Relaxed surfaces of KBaCu2Te4 (I4mm)

Miller indices refer to the conventional cell with roughly a = 4.4 Å, c = 23.1 Å. A slab's termination, or an adsorbate's site, needn't be the most stable one. Unless it was free, the lattice is the bulk crystal's, which may come from another functional.

A (101) slab (3 Ba, 6 Cu, 3 K and 12 Te atoms), relaxed in PBEsol with the first 8 atoms held:
24
Lattice="4.4121 0 0 -2.206 11.7681 0 0 0 28.0301" pbc="T T F"
Te 2.206 5.677 12.234
Cu 0 7.181 12.521
K 2.206 10.13 13.084
Te 2.206 1.221 13.629
Ba 0 3.927 14.146
Cu 2.206 6.767 14.688
Te 0 8.153 14.952
Te 0 0.807 15.796
Te 2.206 6.687 7.886
Cu 0 7.587 8.847
K 2.206 10.965 8.76
Te 2.206 1.912 9.208
Ba 0 4.538 9.688
Cu 2.206 7.622 10.339
Te 0 9.142 10.791
Te 0 1.536 11.527
Te 2.206 4.68 16.435
Cu 0 6.428 16.867
K 2.206 9.392 17.713
Te 2.206 0.573 17.989
Cu 2.206 6.233 18.4
Ba 0 3.33 18.597
Te 0 6.857 19.45
Te 0 0.302 20.068

A (101) slab (3 Ba, 6 Cu, 3 K and 12 Te atoms), relaxed in PBEsol with the first 8 atoms held:
24
Lattice="4.4121 0 0 -2.206 11.7681 0 0 0 27.9576" pbc="T T F"
Te 0 2.461 12.234
Te 2.206 6.504 13.005
Cu 0 8.008 13.292
K 2.206 10.957 13.855
Te 2.206 2.048 14.401
Ba 0 4.754 14.917
Cu 2.206 7.595 15.459
Te 0 8.98 15.724
Te 0 2.978 8.026
Te 2.206 7.599 8.648
K 2.206 11.489 9.285
Cu 0 8.474 9.618
Te 2.206 2.644 10.056
Ba 0 5.444 10.426
Cu 2.206 8.448 11.143
Te 0 9.993 11.581
Te 0 1.746 16.567
Te 2.206 5.525 17.206
Cu 0 7.263 17.642
K 2.206 10.412 18.507
Te 2.206 1.534 18.972
Cu 2.206 7.129 19.139
Ba 0 4.117 19.326
Te 0 7.716 20.218

A (105) slab (8 Ba, 16 Cu, 8 K and 32 Te atoms), relaxed in PBEsol with the first 26 atoms held:
64
Lattice="8.8242 0 0 -2.206 15.9777 0 0 0 28.5681" pbc="T T F"
Te 2.206 3.572 12.337
Te 6.618 3.572 12.337
K 2.206 9.897 12.275
K 6.618 9.897 12.275
Te 2.206 13.526 12.688
Te 6.618 13.526 12.688
Te 0 7.223 12.772
Te 4.412 7.223 12.772
Ba 0 1.065 12.994
Ba 4.412 1.065 12.994
Cu 0 4.68 13.394
Cu 4.412 4.68 13.394
Te 0 12.003 14.284
Te 4.412 12.003 14.284
Cu 2.206 3.157 14.99
Cu 6.618 3.157 14.99
Te 2.206 0.526 15.529
Te 6.618 0.526 15.529
K 2.206 6.852 15.467
K 6.618 6.852 15.467
Te 2.206 10.48 15.88
Te 6.618 10.48 15.88
Te 0 4.177 15.964
Te 4.412 4.177 15.964
Ba 2.206 13.997 16.186
Ba 6.618 13.997 16.186
Te 6.631 1.987 8.135
Te 2.209 6.546 8.82
Te 6.619 6.586 8.819
K 2.206 12.949 9.177
K 6.634 12.94 9.187
Cu 2.21 9.008 9.308
Cu 6.62 9.04 9.306
Te 0.049 0.719 9.442
Te 4.376 0.716 9.442
Te 0.011 10.299 9.513
Te 4.407 10.303 9.516
Ba -0.042 4.206 9.893
Ba 4.457 4.202 9.893
Cu 0.002 7.7 10.085
Cu 4.414 7.702 10.086
Te 0.017 15.109 11.046
Te 4.423 14.975 11.164
Cu 2.207 6.863 11.354
Cu 6.618 6.87 11.357
Cu -0.01 1.648 16.691
Cu 4.397 1.653 16.685
Te -0.02 8.989 17.408
Te 4.384 8.903 17.508
Cu 6.792 0.442 18.123
Cu 2.388 0.45 18.121
K 2.2 3.984 18.714
K 6.754 3.97 18.728
Te -0.048 13.454 18.964
Te 4.354 13.457 18.962
Cu 6.536 14.744 19.228
Cu 2.123 14.772 19.227
Te 0.159 1.241 19.267
Te 4.57 1.272 19.263
Te 2.218 7.468 19.316
Te 6.548 7.464 19.318
Ba 2.174 10.873 19.273
Ba 6.58 10.875 19.265
Te -0.031 6.372 20.7

A (103) slab (6 Ba, 12 Cu, 6 K and 24 Te atoms), relaxed in PBEsol with the first 18 atoms held:
48
Lattice="8.8242 0 0 -2.206 13.3199 0 0 0 27.2868" pbc="T T F"
Ba 0 2.739 11.729
Ba 4.412 2.739 11.729
Te 2.206 12.572 12.274
Te 6.618 12.572 12.274
K 2.206 8.949 12.743
K 6.618 8.949 12.743
Cu 2.206 5.248 13.166
Cu 6.618 5.248 13.166
Te 0 6.472 13.866
Te 4.412 6.472 13.866
Te 0 11.475 14.189
Te 4.412 11.475 14.189
Te 2.206 2.823 14.319
Te 6.618 2.823 14.319
Cu 0 4.152 15.08
Cu 4.412 4.152 15.08
Ba 0 0.547 15.558
Ba 4.412 0.547 15.558
Ba -0.029 5.118 8.149
Te -0.245 1.648 8.425
Te 4.321 1.381 8.526
K 2.249 11.166 9.031
K 6.697 11.244 9.058
Te 0.018 8.417 9.443
Te 4.439 8.728 9.902
Cu 2.285 7.393 9.951
Cu 6.583 7.386 9.959
Te 2.346 0.337 10.349
Te 6.693 0.368 10.342
Te 2.253 4.941 10.473
Te 6.557 4.942 10.494
Cu 4.412 6.439 11.237
Cu 0.004 6.302 11.271
Te 2.392 10.324 16.058
Te 6.859 10.398 16.162
K 2.155 6.768 16.673
K 6.565 6.812 16.661
Te -0.038 4.261 17.663
Te 4.386 4.252 17.662
Cu 2.178 2.949 17.884
Cu 6.581 2.934 17.892
Te -0.133 9.246 18.042
Te 4.28 9.249 17.983
Cu -0.037 1.838 18.435
Cu 4.379 1.8 18.423
Te 6.604 0.445 18.459
Te 2.15 0.461 18.453
Ba 2.132 11.401 19.306

A (112) slab (8 Ba, 16 Cu, 8 K and 32 Te atoms), relaxed in PBEsol with the first 24 atoms held:
64
Lattice="11.9731 0 0 0 12.4792 0 0 0 27.8482" pbc="T T F"
Te 5.986 0 12.019
Te 5.986 6.24 12.019
Te 1.606 1.56 12.453
Te 1.606 4.68 12.453
Te 1.606 7.8 12.453
Te 1.606 10.919 12.453
Te 8.826 3.12 12.785
Te 8.826 9.359 12.785
K 10.363 0 13.2
K 10.363 6.24 13.2
Cu 7.058 1.56 13.924
Cu 7.058 4.68 13.924
Cu 7.058 7.8 13.924
Cu 7.058 10.919 13.924
Ba 3.86 0 14.677
Ba 3.86 6.24 14.677
Te 5.173 3.12 15.031
Te 5.173 9.359 15.031
Te 0.793 1.56 15.465
Te 0.793 4.68 15.465
Te 0.793 7.8 15.465
Te 0.793 10.919 15.465
Te 8.013 0 15.798
Te 8.013 6.24 15.798
Te 6.229 3.12 8.134
Ba 5.609 6.412 8.653
Ba 5.609 12.307 8.653
Cu 8.201 1.89 8.916
Cu 8.201 4.349 8.916
Te 7.03 9.359 9.13
Te 2.561 1.517 9.365
Te 2.561 4.723 9.365
Te 2.496 7.777 9.358
Te 2.496 10.942 9.358
Te 9.611 0.042 9.608
Te 9.611 6.197 9.608
K 11.156 9.359 9.938
K 11.356 3.12 10.056
Cu 7.931 7.709 10.97
Cu 7.931 11.01 10.97
Cu 8.101 1.191 11.32
Cu 8.101 5.049 11.32
Ba 4.764 3.12 11.552
Ba 4.704 9.359 11.614
K 9.46 3.12 16.331
K 9.415 9.359 16.405
Cu 6.044 7.532 16.608
Cu 6.044 11.186 16.608
Cu 6.157 1.39 16.933
Cu 6.157 4.849 16.933
Ba 2.926 9.359 17.74
Ba 3.232 3.12 17.918
Te 4.312 6.348 18.169
Te 4.312 12.371 18.169
Te 0.089 1.548 18.421
Te 0.089 4.692 18.421
Te 11.935 7.765 18.395
Te 11.935 10.954 18.395
Te 6.781 3.12 18.716
Cu 5.886 8.059 19.001
Cu 5.886 10.659 19.001
K 8.755 0.254 19.22
K 8.755 5.986 19.22
Te 7.785 9.359 19.727

A (116) slab (10 Ba, 20 Cu, 10 K and 40 Te atoms), relaxed in PBEsol with the first 30 atoms held:
80
Lattice="12.4792 0 0 0 14.8735 0 0 0 27.9234" pbc="T T F"
Te 3.12 9.722 11.748
Te 9.359 9.722 11.748
Cu 1.56 7.645 12.073
Cu 4.68 7.645 12.073
Cu 7.8 7.645 12.073
Cu 10.919 7.645 12.073
Te 3.12 5.473 12.321
Te 9.359 5.473 12.321
K 0 10.959 12.749
K 6.24 10.959 12.749
Te 1.56 14.203 13.369
Te 4.68 14.203 13.369
Te 7.8 14.203 13.369
Te 10.919 14.203 13.369
Ba 3.12 2.453 13.89
Ba 9.359 2.453 13.89
Te 0 7.759 14.172
Te 6.24 7.759 14.172
Cu 1.56 5.682 14.497
Cu 4.68 5.682 14.497
Cu 7.8 5.682 14.497
Cu 10.919 5.682 14.497
Te 0 3.51 14.746
Te 6.24 3.51 14.746
K 3.12 8.996 15.174
K 9.359 8.996 15.174
Te 1.56 12.24 15.793
Te 4.68 12.24 15.793
Te 7.8 12.24 15.793
Te 10.919 12.24 15.793
K 12.47 0.183 8.051
Te 10.942 3.426 8.445
Te 1.533 3.41 8.457
Te 4.616 3.216 8.633
Te 7.874 3.225 8.631
Ba 3.102 6.404 9.089
Ba 9.378 6.414 9.089
Te 6.243 11.349 9.088
Te 12.477 11.594 9.201
Te 6.239 7.223 9.803
Te 0.001 7.325 9.821
Cu 1.229 9.584 10.135
Cu 11.25 9.582 10.135
Cu 5 9.459 10.156
Cu 7.479 9.456 10.156
K 3.259 12.812 10.181
K 9.22 12.814 10.182
Te 4.642 1.324 10.852
Te 7.844 1.326 10.855
Te 1.526 1.262 10.976
Te 10.948 1.265 10.979
Ba 0.001 4.372 11.455
Ba 6.238 4.365 11.504
Ba 6.247 0.44 16.243
Ba 12.472 0.434 16.249
Te 3.121 5.789 16.588
Te 9.358 5.789 16.619
Cu 1.413 3.835 16.957
Cu 4.827 3.834 16.96
Cu 7.541 3.895 17.01
Cu 11.178 3.896 17.007
Te 3.12 1.673 17.156
Te 9.36 1.75 17.238
K 0.063 7.289 17.571
K 6.175 7.289 17.56
Te 4.659 10.498 18.155
Te 7.824 10.491 18.164
Te 10.976 10.449 18.284
Te 1.494 10.468 18.264
Cu 1.276 2.004 18.835
Cu 4.967 1.994 18.835
Cu 7.407 2.056 18.821
Cu 11.312 2.065 18.821
Ba 3.101 13.522 18.825
Ba 9.381 13.53 18.816
Te 0.13 4.259 19.192
Te 6.111 4.253 19.195
Te 0.004 14.816 19.694
Te 6.239 14.792 19.669
K 9.361 4.706 19.921

A (114) slab (4 Ba, 8 Cu, 4 K and 16 Te atoms), relaxed in PBEsol with the first 16 atoms held:
32
Lattice="6.2396 0 0 3.1198 13.136 0 0 0 25.3842" pbc="T T F"
Te 3.12 7.304 10.645
Ba 6.24 2.036 11.347
Cu 1.56 5.322 11.348
Cu 4.68 5.322 11.348
K 6.24 8.704 11.401
Te 4.68 12.007 11.411
Te 7.8 12.007 11.411
Te 3.12 3.233 11.993
Te 6.24 5.822 13.391
Ba 3.12 0.554 14.093
Cu 1.56 3.84 14.094
Cu 4.68 3.84 14.094
K 3.12 7.222 14.147
Te 4.68 10.525 14.157
Te 7.8 10.525 14.157
Te 6.24 1.751 14.739
Te 6.24 8.501 7.794
K 3.12 10.141 8.383
Te 1.579 0.445 8.633
Te 4.66 0.445 8.633
Ba 3.12 3.585 8.629
Cu 5.003 6.788 9.131
Cu 7.476 6.788 9.131
Te 6.24 4.532 9.165
Te 3.12 4.625 16.153
Cu 1.874 2.424 16.317
Cu 4.366 2.424 16.317
K 6.24 5.927 16.871
Te 4.69 9.158 16.881
Te 7.79 9.158 16.881
Ba 3.12 12.258 16.945
Te 3.12 0.55 17.566

A (102) slab (10 Ba, 20 Cu, 10 K and 40 Te atoms), relaxed in PBEsol with the first 24 atoms held:
80
Lattice="8.8242 0 0 0 24.7457 0 0 0 26.1456" pbc="T T F"
Te 2.206 20.914 11.495
Te 6.618 20.914 11.495
Ba 0 3.735 12.022
Ba 4.412 3.735 12.022
K 2.206 10.028 12.063
K 6.618 10.028 12.063
Te 0 17.379 12.507
Te 4.412 17.379 12.507
Te 0 0.374 13.101
Te 4.412 0.374 13.101
Cu 2.206 6.437 13.053
Cu 6.618 6.437 13.053
Te 0 12.747 13.101
Te 4.412 12.747 13.101
Cu 2.206 18.81 13.053
Cu 6.618 18.81 13.053
Te 0 7.754 13.556
Te 4.412 7.754 13.556
Ba 2.206 15.321 14.083
Ba 6.618 15.321 14.083
K 0 21.614 14.124
K 4.412 21.614 14.124
Te 2.206 4.219 14.568
Te 6.618 4.219 14.568
Ba 8.766 5.614 8.126
K 6.684 11.487 8.096
Te 0.024 18.997 8.189
Te 4.433 19.018 8.197
Te 8.465 2.102 8.941
Te 0.008 8.947 9.015
Te 4.625 14.209 8.961
Te 4.398 1.817 9.116
Te 0.061 14.152 9.051
Cu 2.223 19.794 9.262
Cu 6.643 19.814 9.252
Te 4.403 9.32 9.351
Cu 2.285 7.989 9.597
Cu 6.548 8.004 9.612
Ba 2.251 16.756 9.851
Ba 6.656 16.807 9.88
K 4.436 23.09 9.9
K 0.037 23.242 9.943
Te 2.238 5.636 10.449
Te 6.543 5.638 10.478
Cu 0.011 19.621 10.719
Cu 4.417 19.58 10.747
Te 2.348 1.14 10.882
Te 2.006 13.446 10.911
Te 6.658 1.156 11.006
Cu 8.792 7.164 11.031
Cu 4.412 7.26 10.965
Te 6.449 13.486 11.039
Cu 4.423 18.124 15.103
Cu 8.816 18.063 15.154
Te 6.573 24.489 15.208
Cu 4.315 5.817 15.3
Cu 8.769 5.79 15.279
Te 6.743 11.903 15.276
Te 2.364 12.007 15.368
Te 2.051 24.458 15.394
Te 6.648 19.545 15.567
Te 2.185 19.559 15.568
Ba 4.387 2.366 16.324
Ba 8.791 2.41 16.331
K 2.062 8.585 16.349
K 6.489 8.391 16.387
Cu 6.62 17.24 16.524
Cu 2.182 17.281 16.521
Cu 2.098 5.337 16.798
Cu 6.5 5.272 16.822
Te 0.008 15.947 16.793
Te 4.383 16.009 16.812
Te 4.453 11.361 17.066
Te 0.011 23.851 17.177
Te 4.81 23.892 17.389
Te 8.296 11.123 17.504
Te 4.306 5.735 17.929
Te 8.72 5.755 17.91
K 4.45 20.45 17.971
Ba 6.585 13.896 18.106
